Relaxed structures: P63/mmc Ti3SiC2(10-12) on Fm-3m Al(100)

2 cells of Ti3SiC2(10-12) on 15 of Al(100), with [1-210] along [01-3]; the film is strained by +2.6% and +2.4% in the plane and −1.3% along its normal. The learned potential PET-MAD placed the film on the substrate, for up to three pairs of terminations. DFT then relaxed up to 6 Å on each side of the interface, with the rest of the substrate held and the rest of the film rigid, and the same atoms of each slab alone.

The strained slab of P63/mmc Ti3SiC2(10-12) alone (40 C, 20 Si and 60 Ti atoms), relaxed in r2SCAN+rVV10:
120
Lattice="2.8127 5.6254 0 -16.8762 8.4381 0 0 0 25.6" pbc="T T F"
C -9.812 6.833 6.706
C -8.421 9.615 6.706
Si -15.269 9.813 6.772
Si -14.079 12.193 6.771
Ti 0.209 3.56 6.914
Ti -1.048 0.673 7
C -1.604 2.684 7.272
C -0.178 5.537 7.272
Ti -9.77 5.035 7.5
Ti -8.33 7.831 7.523
Ti -3.568 1.932 7.867
Ti -2.201 4.765 7.886
Ti -11.188 7.519 7.892
Ti -9.796 10.304 7.892
Ti -14.623 7.462 7.999
Ti -13.027 10.18 8.018
C -4.229 4.032 8.199
C -2.831 6.828 8.199
Ti -6.061 3.18 8.729
Ti -4.688 6.01 8.726
Si -7.489 5.482 8.969
C -11.145 5.722 8.971
C -12.936 8.35 8.985
C -9.712 8.521 8.991
Si -5.947 8.568 8.969
C -11.509 11.205 8.985
Si -15.215 11.274 9.017
Si -16.678 8.489 9.227
Ti -1.069 2.449 9.348
Ti 0.33 5.248 9.348
C -2.978 1.636 9.824
C -1.576 4.451 9.828
Ti -9.7 6.75 10.16
Ti -8.288 9.573 10.16
Ti -3.591 3.702 10.31
Ti -12.761 6.531 10.255
Ti -2.187 6.512 10.31
Ti -11.333 9.332 10.284
Ti -14.336 9.083 10.465
Ti -12.933 11.89 10.465
C -5.64 2.971 10.747
C -4.253 5.794 10.74
Ti -6.121 4.97 11.256
Ti -4.712 7.787 11.256
Si -8.848 4.575 11.547
C -11.139 7.475 11.486
C -9.734 10.287 11.486
Si 0.274 1.773 11.557
Si 1.681 4.587 11.557
C -14.311 7.309 11.594
Si -7.455 7.395 11.585
C -12.904 10.121 11.598
Ti -2.456 1.372 11.822
Ti -1.045 4.182 11.825
C -2.937 3.364 12.329
C -1.53 6.177 12.329
Ti -11.124 5.703 12.641
Ti -9.717 8.516 12.641
Ti -4.994 2.649 12.801
Ti -3.588 5.462 12.801
Ti -12.729 8.274 12.801
Ti -11.322 11.086 12.801
Ti -15.742 8.035 12.96
Ti -14.335 10.848 12.96
C -5.648 4.746 13.27
C -4.242 7.559 13.27
Ti -7.529 3.927 13.789
Ti -6.122 6.74 13.789
C -12.55 6.426 13.993
C -11.144 9.239 13.993
Si -1.139 0.722 14.082
Si 0.267 3.535 14.082
Si -8.866 6.344 14.089
C -14.311 9.072 14.095
Si -7.459 9.157 14.089
C -12.905 11.884 14.095
Ti -2.454 3.135 14.304
Ti -1.047 5.947 14.304
C -4.323 2.313 14.844
C -2.917 5.125 14.844
Ti -11.124 7.472 15.145
Ti -9.717 10.285 15.145
Ti -4.966 4.396 15.274
Ti -14.119 7.214 15.323
Ti -3.56 7.209 15.274
Ti -12.712 10.027 15.323
Ti -15.745 9.786 15.405
Ti -14.339 12.598 15.405
C -6.991 3.651 15.767
C -5.585 6.464 15.767
Ti -7.491 5.66 16.259
Ti -6.085 8.472 16.259
Si -10.192 5.251 16.432
Si -8.785 8.064 16.432
Si -1.115 2.47 16.512
Si 0.292 5.283 16.512
C -15.719 8.014 16.594
C -12.556 8.193 16.587
C -14.313 10.827 16.594
C -11.15 11.005 16.587
Ti -3.863 2.083 16.843
Ti -2.456 4.896 16.843
C -4.3 4.061 17.395
C -2.893 6.874 17.395
Ti -12.414 6.366 17.537
Ti -11.007 9.178 17.537
Ti -6.341 3.327 17.707
Ti -4.934 6.14 17.707
Ti -14.274 9.049 17.715
Ti -12.868 11.862 17.715
Ti -0.25 0.279 18.06
Ti 1.156 3.091 18.06
C -6.925 5.377 18.337
C -5.519 8.189 18.337
Si -9.985 6.909 18.464
Si -8.579 9.722 18.464
Ti -8.785 4.55 18.611
Ti -7.378 7.363 18.611
C -15.691 9.756 18.881
C -14.284 12.569 18.881
